Relaxed point defects in LiMoWAl2B2 (Cmcm)

Each is one defect in a periodic cell, named by the atoms that it adds and removes. Nearby atoms may have rearranged, and its site needn't be the most stable one. Unless it was free, the lattice is the bulk crystal's, which may come from another functional.

One interstitial H atom (Al8B8HLi4Mo4W4), relaxed in r2SCAN with the lattice free:
29
Lattice="6.112 0.0002 0 4.5843 9.0078 0.0002 -9.1686 -18.0155 6.2359" pbc="T T T"
Al 4.561 1.55 0.006
Al 1.502 1.551 0.005
B 4.557 4.002 0.001
B 7.617 4.002 0.001
B 3.033 4.994 0.004
B 6.086 4.994 0.003
W -0.02 -3.269 1.555
W 3.027 -3.272 1.556
Li 3.029 -0.01 1.563
Li 6.089 -0.012 1.562
Mo 3.027 3.239 1.556
Mo 6.09 3.241 1.557
H -0.025 -9.014 3.12
Al -3.081 -7.451 3.116
Al -0.025 -7.26 3.112
B -0.02 -4.976 3.122
B 3.025 -5.011 3.12
B -1.558 -4.043 3.119
B 1.508 -4.008 3.12
Al 4.558 -1.759 3.128
Al 1.503 -1.569 3.124
Mo -4.605 -12.259 4.685
Mo -1.556 -12.261 4.683
Li -1.556 -9.007 4.678
Li 1.505 -9.009 4.678
W -1.558 -5.75 4.685
W 1.506 -5.748 4.684
Al -3.08 -10.571 6.235
Al -0.027 -10.569 6.234
